Relaxed point defects in NaRhSSe (R3m)

Each is one defect in a periodic cell, named by the atoms that it adds and removes. Nearby atoms may have rearranged, and its site needn't be the most stable one. Unless it was free, the lattice is the bulk crystal's, which may come from another functional.

S in place of one Rh atom (Na12Rh11S13Se12, charge -1), loosely relaxed in r2SCAN+rVV10:
48
Lattice="-7.3605 2.1248 -6.3788 -1.8401 -7.4368 -6.3788 -9.2006 1.0624 6.3788" pbc="T T T"
Rh -9.194 -3.203 -9.729
Se -9.193 -5.319 -8.42
Se -5.532 -5.304 -8.432
Se -7.352 -2.156 -8.433
Se -11.007 -2.141 -8.417
Na -7.337 -4.259 -6.37
Na -14.768 -4.239 -6.387
Na -9.165 -0.982 -6.414
Na -11.056 -4.273 -6.347
Na -3.719 -4.275 -6.274
Na -12.847 -1.056 -6.285
Na -5.55 -1.098 -6.294
S -7.119 -6.473 -4.564
S -9.153 -2.962 -4.553
S -3.666 -6.413 -4.531
S -16.56 -3.201 -4.543
S -12.874 -3.221 -4.528
S -5.538 -3.206 -4.495
S -11.012 -0.002 -4.537
S -7.376 0.007 -4.527
S -9.184 -5.27 -4.407
Rh -14.722 -2.136 -3.366
Rh -12.912 -5.333 -3.328
Rh -5.488 -5.329 -3.311
Rh -11.045 -2.127 -3.333
Rh -7.346 -2.105 -3.304
Rh -3.687 -2.14 -3.337
Rh -12.878 1.045 -3.344
Rh -9.192 1.055 -3.326
Rh -5.52 1.057 -3.349
Se -12.887 -1.075 -2.094
Se -1.854 -1.083 -2.051
Se -9.206 -1.06 -2.021
Se -5.505 -1.042 -2.031
Se -11.035 2.101 -2.029
Se -11.179 -4.192 -1.93
Se -7.213 -4.179 -1.921
Se -14.725 1.968 -1.938
Na -10.972 -6.353 -0.018
Na -9.202 -3.256 -0.015
Na -11.182 -0.097 -0.027
Na -3.576 -0.04 -0.033
Na -7.375 -0.003 0.05
S -7.378 -2.121 1.845
S -9.467 0.9 1.801
S -11.048 -2.153 1.852
S -12.9 1.049 1.853
Rh -9.221 -1.089 3.048

S in place of one Rh atom (Na12Rh11S13Se12, charge -3), loosely relaxed in r2SCAN+rVV10:
48
Lattice="-7.3605 2.1248 -6.3788 -1.8401 -7.4368 -6.3788 -9.2006 1.0624 6.3788" pbc="T T T"
Rh -9.187 -3.187 -9.729
Se -9.193 -5.287 -8.421
Se -5.576 -5.263 -8.362
Se -7.354 -2.163 -8.405
Se -10.962 -2.092 -8.363
Na -14.752 -4.207 -6.418
Na -9.157 -0.86 -6.414
Na -3.71 -4.278 -6.316
Na -12.862 -1.099 -6.289
Na -5.568 -1.132 -6.263
Na -7.495 -4.289 -6.165
Na -10.891 -4.267 -6.143
S -9.227 -6.002 -4.676
S -9.172 -2.776 -4.664
S -7.01 -6.492 -4.57
S -16.559 -3.183 -4.55
S -3.655 -6.375 -4.524
S -12.895 -3.202 -4.528
S -5.517 -3.192 -4.492
S -11.057 0.034 -4.509
S -7.345 0.056 -4.531
Rh -3.671 -2.12 -3.351
Rh -12.937 -5.304 -3.309
Rh -5.453 -5.297 -3.295
Rh -14.737 -2.115 -3.346
Rh -11.068 -2.091 -3.347
Rh -7.342 -2.062 -3.333
Rh -12.838 1.064 -3.281
Rh -9.186 1.079 -3.335
Rh -5.518 1.087 -3.342
Se -9.233 -1.055 -2.066
Se -11.119 -4.195 -1.967
Se -7.27 -4.163 -1.952
Se -12.921 -1.086 -2.04
Se -5.46 -1.037 -2.042
Se -1.862 -1.044 -2.047
Se -10.988 2.143 -1.99
Se -14.736 1.936 -1.849
Na -7.358 -0.279 -0.186
Na -11.211 -0.082 -0.074
Na -10.958 -6.311 -0.039
Na -9.205 -3.245 -0.01
Na -3.559 -0.018 -0.043
S -11.04 -2.136 1.844
S -9.577 0.9 1.776
S -12.902 1.088 1.844
S -7.372 -2.099 1.893
Rh -9.252 -1.083 3.073

S in place of one Rh atom (Na12Rh11S13Se12, charge -2, atomic moments summing to 0.7 μB), loosely relaxed in r2SCAN+rVV10:
48
Lattice="-7.3605 2.1248 -6.3788 -1.8401 -7.4368 -6.3788 -9.2006 1.0624 6.3788" pbc="T T T"
Rh -9.19 -3.192 -9.728
Se -9.193 -5.3 -8.426
Se -5.567 -5.275 -8.391
Se -7.353 -2.157 -8.418
Se -10.984 -2.114 -8.39
Na -14.75 -4.214 -6.409
Na -9.167 -0.896 -6.43
Na -3.711 -4.276 -6.306
Na -12.858 -1.084 -6.296
Na -5.556 -1.119 -6.269
Na -7.443 -4.262 -6.235
Na -10.95 -4.242 -6.232
S -9.182 -2.821 -4.652
S -7.057 -6.493 -4.554
S -3.665 -6.393 -4.522
S -9.218 -5.771 -4.543
S -16.56 -3.189 -4.549
S -12.886 -3.208 -4.521
S -5.525 -3.211 -4.496
S -11.041 0.019 -4.518
S -7.358 0.039 -4.536
Rh -14.732 -2.121 -3.354
Rh -12.921 -5.316 -3.303
Rh -5.474 -5.32 -3.29
Rh -11.054 -2.105 -3.345
Rh -7.347 -2.088 -3.342
Rh -3.681 -2.131 -3.348
Rh -12.857 1.042 -3.303
Rh -9.187 1.065 -3.332
Rh -5.523 1.074 -3.347
Se -12.904 -1.088 -2.05
Se -9.21 -1.063 -2.051
Se -1.86 -1.064 -2.05
Se -5.49 -1.045 -2.046
Se -11.005 2.114 -1.999
Se -11.139 -4.186 -1.944
Se -7.26 -4.169 -1.946
Se -14.729 1.944 -1.89
Na -7.348 -0.147 -0.097
Na -10.971 -6.326 -0.03
Na -9.205 -3.244 -0.01
Na -11.179 -0.085 -0.045
Na -3.572 -0.025 -0.043
S -11.044 -2.142 1.849
S -9.513 0.923 1.809
S -12.895 1.074 1.849
S -7.371 -2.106 1.869
Rh -9.232 -1.091 3.064

Se in place of one Na atom (Na11Rh12S12Se13, charge +1), loosely relaxed in r2SCAN+rVV10:
48
Lattice="-7.3605 2.1248 -6.3788 -1.8401 -7.4368 -6.3788 -9.2006 1.0624 6.3788" pbc="T T T"
Rh -9.161 -3.171 -9.712
Se -9.137 -5.271 -8.367
Se -5.46 -5.318 -8.448
Se -11.053 -2.108 -8.448
Se -7.328 -2.059 -8.443
Na -11.074 -4.238 -6.364
Na -14.83 -4.237 -6.325
Na -7.313 -4.225 -6.346
Na -9.282 -1.173 -6.334
Na -12.845 -1.041 -6.329
Se -8.359 1.546 -6.34
S -7.359 -6.36 -4.565
S -9.188 -3.194 -4.56
S -5.471 -3.156 -4.581
S -12.891 -3.146 -4.564
S -16.543 -3.168 -4.473
S -10.982 0.019 -4.513
S -3.627 -6.359 -4.373
S -7.337 0.048 -4.386
Rh -12.837 -5.264 -3.435
Rh -9.182 -5.3 -3.371
Rh -5.531 -5.292 -3.393
Rh -11.031 -2.125 -3.381
Rh -7.356 -2.135 -3.398
Rh -3.686 -2.123 -3.357
Rh -12.865 1.068 -3.393
Rh -14.703 -2.11 -3.347
Rh -9.175 1.079 -3.255
Rh -5.495 1.098 -3.347
Se -1.727 -1.012 -2.29
Se -11.027 -4.241 -2.114
Se -7.34 -4.231 -2.103
Se -9.194 -1.116 -2.055
Se -5.517 -1.067 -2.075
Se -12.843 -1.039 -2.069
Se -14.695 2.124 -2.132
Se -11.086 2.163 -2.055
Na -12.805 -3.259 0.012
Na -11.048 -0.003 0.036
Na -7.36 -0.028 0.021
Na -14.741 0.094 0.012
Na -9.242 -3.27 0.056
Na -3.797 -0.015 0.066
S -7.32 -2.155 1.803
S -11.046 -2.134 1.819
S -12.889 1.069 1.818
S -9.145 1.095 1.761
Rh -9.134 -1.052 2.931

Se in place of one Na atom (Na11Rh12S12Se13, charge -1), loosely relaxed in r2SCAN+rVV10:
48
Lattice="-7.3605 2.1248 -6.3788 -1.8401 -7.4368 -6.3788 -9.2006 1.0624 6.3788" pbc="T T T"
Rh -9.263 -3.202 -9.553
Se -5.454 -5.31 -8.394
Se -11.135 -2.091 -8.362
Se -7.33 -2.067 -8.399
Se -9.275 -5.351 -8.258
Na -14.643 -4.313 -6.42
Na -7.332 -4.236 -6.359
Na -9.123 -0.952 -6.35
Na -3.589 -4.423 -6.335
Na -11.07 -4.218 -6.335
Na -12.886 -1.061 -6.327
Na -5.63 -0.88 -6.337
Se -17.322 -3.692 -6.206
S -7.326 -6.387 -4.635
S -12.954 -3.193 -4.619
S -9.192 -3.15 -4.635
S -10.982 0.035 -4.627
S -5.545 -3.197 -4.535
S -3.676 -6.373 -4.404
S -7.357 0.01 -4.406
S -16.704 -3.267 -4.167
Rh -12.917 -5.325 -3.453
Rh -9.226 -5.323 -3.519
Rh -11.067 -2.123 -3.491
Rh -12.891 1.04 -3.486
Rh -14.74 -2.135 -3.371
Rh -5.55 -5.328 -3.342
Rh -7.389 -2.135 -3.343
Rh -3.714 -2.136 -3.338
Rh -9.218 1.053 -3.307
Rh -5.562 1.021 -3.169
Se -11.076 -4.236 -2.286
Se -12.882 -1.062 -2.15
Se -7.452 -4.293 -2.119
Se -9.276 -1.105 -2.079
Se -1.83 -1.058 -2.126
Se -11.112 2.082 -2.082
Se -5.542 -1.152 -1.982
Na -9.234 -3.133 -0.025
Na -7.355 -0.044 0.045
Na -3.537 0.007 0.026
Na -11.156 -0.072 0.077
S -9.271 1.026 1.699
S -7.403 -2.187 1.758
S -11.117 -2.225 1.866
S -13.004 1.051 1.867
Rh -9.233 -1.084 2.918
Se -7.379 -0.034 4.085

Se in place of one Na atom (Na11Rh12S12Se13, charge -3), loosely relaxed in r2SCAN+rVV10:
48
Lattice="-7.3605 2.1248 -6.3788 -1.8401 -7.4368 -6.3788 -9.2006 1.0624 6.3788" pbc="T T T"
Rh -9.209 -3.183 -9.641
Se -5.46 -5.317 -8.407
Se -11.074 -2.074 -8.406
Se -7.34 -2.065 -8.407
Se -9.205 -5.312 -8.317
Na -7.392 -4.269 -6.365
Na -9.045 -0.852 -6.359
Na -3.637 -4.387 -6.32
Na -14.98 -4.26 -6.331
Na -11.078 -4.197 -6.342
Na -12.854 -1.04 -6.317
Na -5.616 -0.957 -6.32
S -7.319 -6.398 -4.608
S -12.936 -3.167 -4.59
S -5.627 -3.243 -4.608
S -9.19 -3.137 -4.603
S -10.922 0.065 -4.643
S -3.702 -6.36 -4.381
S -16.545 -3.18 -4.375
S -7.358 -0.032 -4.375
Rh -12.898 -5.307 -3.451
Rh -9.2 -5.316 -3.489
Rh -11.046 -2.116 -3.463
Rh -12.873 1.055 -3.459
Rh -3.707 -2.14 -3.444
Rh -5.542 -5.314 -3.303
Rh -14.709 -2.114 -3.292
Rh -7.371 -2.136 -3.293
Rh -9.207 1.06 -3.26
Rh -5.52 1.055 -3.26
Se -11.04 -4.23 -2.218
Se -1.864 -1.069 -2.182
Se -7.477 -4.314 -1.999
Se -9.241 -1.117 -2.027
Se -5.488 -1.111 -2.022
Se -12.795 -1.015 -2.039
Se -11.103 2.126 -2.027
Na -9.343 -3.414 0.047
Na -7.343 -0.065 0.027
Na -11.085 -0.025 0.049
Na -3.429 0.029 0.022
S -9.223 1.051 1.708
S -11.07 -2.18 1.819
S -7.371 -2.177 1.795
S -12.943 1.065 1.819
Rh -9.21 -1.074 2.927
Se -7.352 -0.006 4.166
Se -9.192 1.059 6.233

Se in place of one Rh atom (Na12Rh11S12Se13, charge +1), loosely relaxed in r2SCAN+rVV10:
48
Lattice="-7.3605 2.1248 -6.3788 -1.8401 -7.4368 -6.3788 -9.2006 1.0624 6.3788" pbc="T T T"
Na -9.201 -5.313 -12.703
Rh -9.203 -3.19 -9.751
Se -9.195 -5.31 -8.453
Se -5.514 -5.311 -8.464
Se -11.042 -2.125 -8.459
Se -7.353 -2.127 -8.469
Na -11.057 -4.242 -6.384
Na -7.339 -4.24 -6.38
Na -9.186 -0.999 -6.417
Na -14.713 -4.258 -6.327
Na -3.717 -4.249 -6.291
Na -12.846 -1.054 -6.311
Na -5.534 -1.094 -6.287
S -7.271 -6.431 -4.619
S -12.881 -3.193 -4.55
S -9.203 -3.08 -4.619
S -3.687 -6.381 -4.541
S -16.564 -3.194 -4.55
S -5.527 -3.191 -4.539
S -11.042 -0.006 -4.526
S -7.367 -0.005 -4.536
Rh -12.888 -5.312 -3.375
Se -9.203 -5.317 -3.359
Rh -5.506 -5.319 -3.372
Rh -14.72 -2.13 -3.379
Rh -11.049 -2.107 -3.371
Rh -7.357 -2.111 -3.369
Rh -3.681 -2.127 -3.374
Rh -12.869 1.041 -3.376
Rh -9.196 1.064 -3.369
Rh -5.521 1.058 -3.369
Se -12.888 -1.066 -2.093
Se -9.201 -1.055 -2.075
Se -5.518 -1.067 -2.076
Se -1.834 -1.066 -2.092
Se -11.037 2.119 -2.079
Se -11.101 -4.212 -2.011
Se -7.308 -4.22 -2.012
Se -14.717 2.049 -2.016
Na -9.205 -3.184 0.05
Na -11.113 -0.041 -0.018
Na -7.356 -0.032 -0.003
Na -3.615 -0.027 -0.037
S -9.282 1.009 1.748
S -11.035 -2.127 1.835
S -7.362 -2.136 1.825
S -12.875 1.065 1.839
Rh -9.201 -1.076 2.999

Se in place of one Rh atom (Na12Rh11S12Se13, charge -1), loosely relaxed in r2SCAN+rVV10:
48
Lattice="-7.3605 2.1248 -6.3788 -1.8401 -7.4368 -6.3788 -9.2006 1.0624 6.3788" pbc="T T T"
Rh -9.199 -3.196 -9.726
Se -9.191 -5.311 -8.418
Se -5.531 -5.292 -8.431
Se -7.348 -2.16 -8.427
Se -11.009 -2.124 -8.414
Na -14.768 -4.224 -6.391
Na -11.056 -4.243 -6.355
Na -7.336 -4.248 -6.363
Na -9.166 -0.938 -6.44
Na -3.715 -4.278 -6.301
Na -12.853 -1.05 -6.3
Na -5.556 -1.088 -6.297
S -7.079 -6.508 -4.579
S -9.158 -2.866 -4.582
S -3.661 -6.403 -4.529
S -16.566 -3.192 -4.542
S -12.875 -3.207 -4.536
S -5.538 -3.197 -4.501
S -11.019 0.014 -4.532
S -7.37 0.031 -4.526
Se -9.214 -5.311 -4.317
Rh -14.723 -2.13 -3.369
Rh -12.92 -5.326 -3.337
Rh -5.475 -5.323 -3.315
Rh -11.049 -2.096 -3.336
Rh -7.343 -2.072 -3.31
Rh -3.688 -2.135 -3.349
Rh -12.866 1.035 -3.334
Rh -9.19 1.066 -3.328
Rh -5.52 1.066 -3.349
Se -12.901 -1.08 -2.075
Se -1.856 -1.075 -2.064
Se -11.158 -4.19 -1.966
Se -9.206 -1.043 -2.02
Se -5.493 -1.036 -2.03
Se -14.73 1.977 -1.954
Se -11.03 2.11 -2.022
Se -7.228 -4.171 -1.948
Na -3.553 -0.035 -0.058
Na -10.975 -6.338 -0.024
Na -9.198 -3.241 -0.013
Na -11.196 -0.093 -0.041
Na -7.359 -0.022 0.022
S -11.053 -2.155 1.845
S -7.374 -2.12 1.845
S -9.488 0.878 1.794
S -12.905 1.059 1.846
Rh -9.232 -1.101 3.047

Se in place of one Rh atom (Na12Rh11S12Se13, charge -3), loosely relaxed in r2SCAN+rVV10:
48
Lattice="-7.3605 2.1248 -6.3788 -1.8401 -7.4368 -6.3788 -9.2006 1.0624 6.3788" pbc="T T T"
Rh -9.169 -3.199 -9.733
Se -9.171 -5.305 -8.425
Se -5.548 -5.263 -8.396
Se -7.327 -2.205 -8.383
Se -10.932 -2.056 -8.391
Na -11.166 -4.065 -6.524
Na -14.756 -4.217 -6.411
Na -9.128 -0.927 -6.387
Na -3.75 -4.268 -6.267
Na -12.866 -1.052 -6.261
Na -5.551 -1.103 -6.296
Na -7.399 -4.297 -6.238
Se -9.766 -5.389 -4.687
S -7.005 -6.455 -4.594
S -16.552 -3.194 -4.562
S -9.062 -2.841 -4.599
S -3.624 -6.39 -4.516
S -12.847 -3.24 -4.518
S -5.501 -3.179 -4.49
S -11.013 -0.011 -4.517
S -7.331 0.034 -4.51
Rh -14.713 -2.137 -3.379
Rh -3.665 -2.121 -3.357
Rh -12.939 -5.367 -3.285
Rh -5.423 -5.312 -3.304
Rh -11.008 -2.12 -3.323
Rh -7.297 -2.062 -3.295
Rh -12.858 1.054 -3.348
Rh -9.173 1.067 -3.33
Rh -5.506 1.088 -3.349
Se -12.906 -1.092 -2.094
Se -1.864 -1.093 -2.013
Se -9.172 -1.046 -2.014
Se -5.416 -1.008 -1.991
Se -11.031 2.107 -2.043
Se -11.185 -4.19 -1.888
Se -7.229 -4.188 -1.936
Se -14.722 1.998 -1.934
Na -11.232 -0.123 -0.122
Na -10.961 -6.342 -0.03
Na -9.18 -3.246 -0.031
Na -7.235 -0.058 0.004
Na -3.523 -0.031 0.007
S -11.027 -2.158 1.841
S -7.385 -2.101 1.846
S -9.663 0.755 1.788
S -12.9 1.072 1.841
Rh -9.249 -1.108 3.096

Se in place of one Rh atom (Na12Rh11S12Se13, charge -2, atomic moments summing to 0.7 μB), loosely relaxed in r2SCAN+rVV10:
48
Lattice="-7.3605 2.1248 -6.3788 -1.8401 -7.4368 -6.3788 -9.2006 1.0624 6.3788" pbc="T T T"
Rh -9.186 -3.201 -9.731
Se -9.177 -5.315 -8.428
Se -5.525 -5.293 -8.427
Se -7.336 -2.2 -8.4
Se -10.994 -2.105 -8.419
Na -11.122 -4.17 -6.456
Na -14.751 -4.21 -6.397
Na -9.146 -0.931 -6.427
Na -7.359 -4.293 -6.302
Na -3.754 -4.257 -6.261
Na -12.857 -1.054 -6.282
Na -5.549 -1.095 -6.29
S -7.042 -6.512 -4.623
S -16.557 -3.194 -4.551
S -9.101 -2.829 -4.592
S -3.649 -6.395 -4.524
Se -9.546 -5.25 -4.517
S -12.844 -3.222 -4.519
S -5.531 -3.183 -4.495
S -11.015 -0.007 -4.52
S -7.353 0.03 -4.514
Rh -14.713 -2.145 -3.371
Rh -3.673 -2.13 -3.351
Rh -5.503 1.074 -3.354
Rh -12.904 -5.345 -3.315
Rh -5.482 -5.315 -3.326
Rh -11.02 -2.106 -3.314
Rh -7.322 -2.067 -3.291
Rh -12.871 1.043 -3.345
Rh -9.187 1.069 -3.332
Se -12.903 -1.084 -2.083
Se -1.849 -1.085 -2.05
Se -9.184 -1.034 -2.006
Se -5.447 -1.02 -2.008
Se -11.041 2.114 -2.044
Se -11.198 -4.17 -1.885
Se -7.246 -4.183 -1.941
Se -14.725 1.985 -1.937
Na -11.208 -0.101 -0.078
Na -10.967 -6.34 -0.023
Na -9.189 -3.237 -0.016
Na -7.3 -0.028 0.036
Na -3.52 -0.048 -0.035
S -11.039 -2.158 1.846
S -7.376 -2.123 1.85
S -9.535 0.792 1.781
S -12.887 1.062 1.842
Rh -9.234 -1.117 3.078

Na in place of one S atom (Na13Rh12S11Se12, charge +1), loosely relaxed in r2SCAN+rVV10:
48
Lattice="-7.3605 2.1248 -6.3788 -1.8401 -7.4368 -6.3788 -9.2006 1.0624 6.3788" pbc="T T T"
Rh -9.172 -3.205 -9.69
Se -9.198 -5.318 -8.479
Se -5.543 -5.319 -8.429
Se -7.371 -2.143 -8.43
Na -14.318 -4.446 -6.497
Na -10.987 -4.254 -6.319
Na -7.39 -4.264 -6.336
Na -3.686 -4.241 -6.342
Na -12.915 -1.088 -6.286
Na -9.219 -1.122 -6.319
Na -5.512 -1.073 -6.342
Na -16.598 -3.172 -5.373
S -3.642 -6.343 -4.568
S -5.56 -3.214 -4.581
S -11.07 -0.024 -4.551
S -7.313 0.009 -4.571
S -7.367 -6.383 -4.514
S -12.907 -3.206 -4.493
S -9.213 -3.192 -4.512
Rh -3.695 -2.137 -3.458
Rh -5.503 -5.309 -3.369
Rh -7.35 -2.118 -3.37
Rh -9.172 1.076 -3.439
Rh -12.889 -5.315 -3.324
Rh -9.202 -5.314 -3.342
Rh -14.747 -2.15 -3.282
Rh -11.056 -2.121 -3.334
Rh -12.882 1.046 -3.34
Rh -5.513 1.095 -3.327
Se -3.707 -4.193 -2.108
Se -12.878 -1.058 -2.058
Se -5.482 -1.118 -2.111
Se -1.926 -1.115 -2.134
Se -9.183 -0.981 -2.142
Se -10.962 2.095 -2.137
Se -11.009 -4.268 -1.993
Se -7.37 -4.26 -2.046
Se -14.717 2.159 -1.999
Na -9.155 -2.734 -0.132
Na -0.407 -0.248 -0.116
Na -11.033 -0.005 0.09
Na -7.332 0.039 0.064
Na -3.738 0.006 0.061
S -10.978 -2.178 1.821
S -12.89 1.129 1.822
S -7.387 -2.148 1.886
S -9.205 1.06 1.866
Rh -9.203 -1.068 3.054

Na in place of one S atom (Na13Rh12S11Se12, charge -1), relaxed in r2SCAN+rVV10:
48
Lattice="-7.3605 2.1248 -6.3788 -1.8401 -7.4368 -6.3788 -9.2006 1.0624 6.3788" pbc="T T T"
Rh -9.275 -3.216 -9.673
Se -5.586 -5.266 -8.491
Se -7.355 -2.209 -8.499
Se -9.226 -5.324 -8.447
Na -14.355 -4.387 -6.436
Na -7.38 -4.266 -6.358
Na -9.2 -1.135 -6.369
Na -10.999 -4.251 -6.314
Na -12.937 -1.098 -6.223
Na -16.597 -3.217 -5.039
S -3.694 -6.355 -4.56
S -5.548 -3.21 -4.612
S -7.349 -0.021 -4.557
S -7.369 -6.383 -4.534
S -12.855 -3.17 -4.464
S -9.214 -3.194 -4.533
S -11.058 -0.011 -4.527
Rh -14.708 -2.119 -3.467
Rh -5.515 -5.301 -3.363
Rh -7.351 -2.132 -3.366
Rh -3.697 -2.134 -3.444
Rh -9.192 1.067 -3.403
Rh -12.892 -5.299 -3.321
Rh -9.203 -5.314 -3.334
Rh -11.029 -2.117 -3.31
Rh -5.583 1.012 -3.284
Rh -12.87 1.072 -3.31
Se -1.918 -1.108 -2.114
Se -9.153 -1.01 -2.096
Se -10.969 2.136 -2.092
Se -11.007 -4.266 -1.989
Se -7.376 -4.262 -2.042
Se -3.792 -4.135 -2.032
Se -5.48 -1.221 -2.036
Se -14.719 2.165 -1.984
Se -12.613 -0.9 -1.813
Na -9.139 -2.808 -0.055
Na -0.372 -0.211 -0.093
Na -12.905 -3.152 -0.025
Na -14.709 -0.046 -0.021
Na -3.742 0.025 0.01
Na -7.334 0.032 0.063
Na -10.989 0.035 0.211
S -11.004 -2.187 1.832
S -12.924 1.13 1.836
S -7.331 -2.11 1.912
S -9.192 1.067 1.879
Rh -9.192 -1.078 3.06

Na in place of one Se atom (Na13Rh12S12Se11, charge +1), relaxed in r2SCAN+rVV10:
48
Lattice="-7.3605 2.1248 -6.3788 -1.8401 -7.4368 -6.3788 -9.2006 1.0624 6.3788" pbc="T T T"
Rh -9.207 -3.271 -9.849
Se -5.608 -5.331 -8.415
Se -11.021 -2.232 -8.433
Se -7.427 -2.185 -8.412
Na -9.171 -5.304 -7.784
Na -14.744 -4.264 -6.364
Na -18.376 -4.231 -6.373
Na -9.217 -1.061 -6.356
Na -11.321 -4.123 -6.18
Na -7.077 -4.083 -6.176
S -7.39 -6.357 -4.611
S -3.664 -6.365 -4.607
S -16.555 -3.178 -4.552
S -9.204 -3.219 -4.608
S -7.344 0.014 -4.609
S -12.955 -3.156 -4.468
S -5.424 -3.127 -4.491
S -11.031 0.006 -4.533
Rh -9.118 1.114 -3.508
Rh -5.594 1.108 -3.479
Rh -9.202 -5.308 -3.374
Rh -5.5 -5.301 -3.419
Rh -11.035 -2.098 -3.382
Rh -7.345 -2.106 -3.42
Rh -12.859 1.057 -3.384
Rh -12.909 -5.305 -3.332
Rh -14.746 -2.134 -3.301
Rh -3.674 -2.115 -3.256
Se -11.031 -4.225 -2.082
Se -7.347 -4.238 -2.114
Se -12.849 -1.04 -2.056
Se -9.146 -1.005 -2.126
Se -5.613 -0.981 -2.055
Se -14.698 2.127 -2.084
Se -10.968 2.147 -2.129
Se -1.807 -1.037 -2.01
Na -12.846 -3.183 0.007
Na -9.227 -3.192 0.015
Na -5.542 -3.191 0.004
Na -14.696 0.033 0.003
Na -11.018 0.016 0.003
Na -3.685 -0.014 0.024
Na -7.396 -0.3 0.205
S -9.209 1.062 1.846
S -7.377 -2.199 1.913
S -11.078 -2.09 1.925
S -12.872 1.022 1.925
Rh -9.213 -1.083 3.048

Na in place of one Se atom (Na13Rh12S12Se11, charge -1), relaxed in r2SCAN+rVV10:
48
Lattice="-7.3605 2.1248 -6.3788 -1.8401 -7.4368 -6.3788 -9.2006 1.0624 6.3788" pbc="T T T"
Rh -9.158 -3.198 -9.867
Se -5.564 -5.326 -8.392
Se -11.011 -2.219 -8.446
Se -7.399 -2.153 -8.388
Na -9.005 -5.196 -7.866
Na -14.746 -4.302 -6.371
Na -18.361 -4.224 -6.35
Na -11.313 -4.15 -6.259
Na -7.054 -4.078 -6.162
Na -9.25 -0.988 -6.246
S -11.407 -0.216 -4.826
S -7.407 -6.363 -4.655
S -9.214 -3.236 -4.658
S -3.611 -6.383 -4.56
S -7.334 0.07 -4.561
S -16.539 -3.174 -4.539
S -12.975 -3.216 -4.497
S -5.409 -3.12 -4.502
Rh -5.51 1.105 -3.489
Rh -9.205 -5.313 -3.408
Rh -5.493 -5.311 -3.441
Rh -11.072 -2.126 -3.44
Rh -7.348 -2.096 -3.444
Rh -12.896 1.034 -3.439
Rh -12.896 -5.316 -3.321
Rh -14.743 -2.134 -3.32
Rh -3.663 -2.112 -3.254
Rh -8.961 1.2 -3.277
Se -7.375 -4.253 -2.158
Se -9.194 -1 -2.19
Se -10.981 2.1 -2.192
Se -11.009 -4.224 -2.065
Se -12.855 -1.047 -2.089
Se -5.591 -0.988 -2.067
Se -14.684 2.142 -2.065
Se -1.812 -1.039 -1.968
Na -5.723 -3.299 -0.173
Na -10.982 0.038 -0.086
Na -9.261 -3.18 0.01
Na -14.7 0.061 0.045
Na -12.817 -3.201 0.05
Na -7.412 -0.283 0.122
Na -3.642 -0.083 0.139
S -9.214 1.057 1.84
S -7.436 -2.186 1.888
S -11.068 -1.999 1.871
S -12.789 0.979 1.87
Rh -9.215 -1.067 3.06

Na in place of one Rh atom (Na13Rh11S12Se12, charge -2), relaxed in r2SCAN+rVV10:
48
Lattice="-7.3605 2.1248 -6.3788 -1.8401 -7.4368 -6.3788 -9.2006 1.0624 6.3788" pbc="T T T"
Rh -9.2 -3.195 -9.742
Se -9.197 -5.314 -8.421
Se -5.541 -5.308 -8.434
Se -11.023 -2.138 -8.442
Se -7.366 -2.149 -8.438
Na -14.739 -4.235 -6.399
Na -9.18 -0.963 -6.411
Na -11.025 -4.27 -6.269
Na -7.398 -4.272 -6.267
Na -3.75 -4.254 -6.281
Na -5.559 -1.122 -6.279
Na -12.827 -1.037 -6.267
S -7.172 -6.478 -4.698
S -9.195 -2.974 -4.697
S -3.664 -6.396 -4.554
S -16.555 -3.19 -4.558
S -7.367 0.02 -4.55
S -12.893 -3.201 -4.53
S -5.518 -3.189 -4.525
S -11.028 0.005 -4.531
Rh -12.911 -5.312 -3.353
Na -9.201 -5.313 -3.375
Rh -5.485 -5.316 -3.366
Rh -14.723 -2.132 -3.36
Rh -11.055 -2.102 -3.36
Rh -7.342 -2.099 -3.367
Rh -3.68 -2.13 -3.36
Rh -12.87 1.036 -3.361
Rh -9.193 1.065 -3.352
Rh -5.52 1.063 -3.362
Se -12.886 -1.067 -2.073
Se -9.191 -1.067 -2.075
Se -1.836 -1.063 -2.082
Se -5.52 -1.045 -2.063
Se -11.038 2.13 -2.075
Se -11.225 -4.145 -1.89
Se -7.164 -4.139 -1.904
Se -14.722 1.913 -1.893
Na -10.978 -6.343 -0.024
Na -9.189 -3.226 -0.021
Na -11.139 -0.062 -0.034
Na -3.584 -0.033 -0.034
Na -7.368 0.013 0.111
S -9.397 0.945 1.693
S -11.034 -2.148 1.835
S -12.893 1.069 1.836
S -7.376 -2.138 1.851
Rh -9.212 -1.09 3.026

Na in place of one Rh atom (Na13Rh11S12Se12, charge -1, atomic moments summing to 0.8 μB), relaxed in r2SCAN+rVV10:
48
Lattice="-7.3605 2.1248 -6.3788 -1.8401 -7.4368 -6.3788 -9.2006 1.0624 6.3788" pbc="T T T"
Rh -9.206 -3.192 -9.74
Se -9.199 -5.314 -8.428
Se -5.528 -5.313 -8.444
Se -7.359 -2.161 -8.447
Se -11.036 -2.141 -8.449
Na -14.746 -4.235 -6.391
Na -9.171 -0.963 -6.416
Na -11.013 -4.277 -6.276
Na -7.392 -4.267 -6.284
Na -3.764 -4.247 -6.276
Na -5.561 -1.11 -6.267
Na -12.825 -1.042 -6.277
S -7.153 -6.491 -4.699
S -9.187 -2.964 -4.69
S -3.677 -6.383 -4.535
S -16.556 -3.19 -4.55
S -12.875 -3.204 -4.535
S -5.532 -3.178 -4.517
S -11.038 0 -4.519
S -7.374 0.031 -4.535
Rh -12.862 -5.318 -3.352
Na -9.193 -5.325 -3.392
Rh -5.537 -5.311 -3.367
Rh -14.711 -2.135 -3.365
Rh -7.346 -2.081 -3.355
Rh -3.683 -2.128 -3.357
Rh -12.88 1.054 -3.379
Rh -5.515 1.063 -3.361
Rh -11.041 -2.121 -3.344
Rh -9.208 1.069 -3.349
Se -12.887 -1.06 -2.079
Se -9.194 -1.056 -2.061
Se -1.821 -1.075 -2.089
Se -5.512 -1.04 -2.056
Se -11.055 2.135 -2.07
Se -11.223 -4.143 -1.907
Se -7.189 -4.124 -1.914
Se -14.732 1.905 -1.898
Na -10.983 -6.348 -0.009
Na -9.2 -3.213 0.001
Na -11.149 -0.06 -0.031
Na -3.556 -0.044 -0.048
Na -7.36 0.002 0.094
S -9.39 0.927 1.695
S -11.047 -2.15 1.835
S -7.372 -2.145 1.841
S -12.88 1.076 1.856
Rh -9.21 -1.111 3.012
